Relaxed structures: Ni3Pt4Cu

Hydrostatic pressure was applied to Ni3Pt4Cu. The atoms and the lattice relaxed at each pressure.

Ni3Pt4Cu (P4/mmm), at 2.5 GPa, spin-polarized, relaxed in PBEsol:
{"group": "P4/mmm", "cell": {"a": 2.688, "c": 14.203}, "sites": [["Cu", "1b", 0, 0, 0.5], ["Ni", "1a", 0, 0, 0], ["Ni", "2g", 0, 0, 0.2486], ["Pt", "2h", 0.5, 0.5, 0.1246], ["Pt", "2h", 0.5, 0.5, 0.3718]]}

Ni3Pt4Cu (P4/mmm), at 2.5 GPa, spin-polarized, relaxed in r2SCAN (doubtful):
{"group": "P4/mmm", "cell": {"a": 2.715, "c": 14.19}, "sites": [["Cu", "1b", 0, 0, 0.5], ["Ni", "1a", 0, 0, 0], ["Ni", "2g", 0, 0, 0.2491], ["Pt", "2h", 0.5, 0.5, 0.1247], ["Pt", "2h", 0.5, 0.5, 0.3719]]}

Ni3Pt4Cu (P4/mmm), at 2.5 GPa, spin-polarized, relaxed in HSE06 (doubtful):
{"group": "P4/mmm", "cell": {"a": 2.737, "c": 14.34}, "sites": [["Cu", "1b", 0, 0, 0.5], ["Ni", "1a", 0, 0, 0], ["Ni", "2g", 0, 0, 0.2501], ["Pt", "2h", 0.5, 0.5, 0.1247], ["Pt", "2h", 0.5, 0.5, 0.3736]]}

Ni3Pt4Cu (P4/mmm), at 5 GPa, spin-polarized, relaxed in PBEsol:
{"group": "P4/mmm", "cell": {"a": 2.68, "c": 14.142}, "sites": [["Cu", "1b", 0, 0, 0.5], ["Ni", "1a", 0, 0, 0], ["Ni", "2g", 0, 0, 0.2487], ["Pt", "2h", 0.5, 0.5, 0.1246], ["Pt", "2h", 0.5, 0.5, 0.372]]}

Ni3Pt4Cu (P4/mmm), at 5 GPa, spin-polarized, relaxed in r2SCAN (doubtful):
{"group": "P4/mmm", "cell": {"a": 2.707, "c": 14.127}, "sites": [["Cu", "1b", 0, 0, 0.5], ["Ni", "1a", 0, 0, 0], ["Ni", "2g", 0, 0, 0.2491], ["Pt", "2h", 0.5, 0.5, 0.1247], ["Pt", "2h", 0.5, 0.5, 0.372]]}

Ni3Pt4Cu (P4/mmm), at 5 GPa, spin-polarized, relaxed in HSE06 (doubtful):
{"group": "P4/mmm", "cell": {"a": 2.727, "c": 14.281}, "sites": [["Cu", "1b", 0, 0, 0.5], ["Ni", "1a", 0, 0, 0], ["Ni", "2g", 0, 0, 0.2502], ["Pt", "2h", 0.5, 0.5, 0.1247], ["Pt", "2h", 0.5, 0.5, 0.3737]]}

Ni3Pt4Cu (P4/mmm), at 10 GPa, spin-polarized, relaxed in PBEsol:
{"group": "P4/mmm", "cell": {"a": 2.667, "c": 14.029}, "sites": [["Cu", "1b", 0, 0, 0.5], ["Ni", "1a", 0, 0, 0], ["Ni", "2g", 0, 0, 0.2487], ["Pt", "2h", 0.5, 0.5, 0.1246], ["Pt", "2h", 0.5, 0.5, 0.3721]]}

Ni3Pt4Cu (P4/mmm), at 10 GPa, spin-polarized, relaxed in r2SCAN (doubtful):
{"group": "P4/mmm", "cell": {"a": 2.693, "c": 14.008}, "sites": [["Cu", "1b", 0, 0, 0.5], ["Ni", "1a", 0, 0, 0], ["Ni", "2g", 0, 0, 0.2491], ["Pt", "2h", 0.5, 0.5, 0.1247], ["Pt", "2h", 0.5, 0.5, 0.3722]]}

Ni3Pt4Cu (P4/mmm), at 10 GPa, spin-polarized, relaxed in HSE06 (doubtful):
{"group": "P4/mmm", "cell": {"a": 2.707, "c": 14.177}, "sites": [["Cu", "1b", 0, 0, 0.5], ["Ni", "1a", 0, 0, 0], ["Ni", "2g", 0, 0, 0.2502], ["Pt", "2h", 0.5, 0.5, 0.1247], ["Pt", "2h", 0.5, 0.5, 0.3739]]}
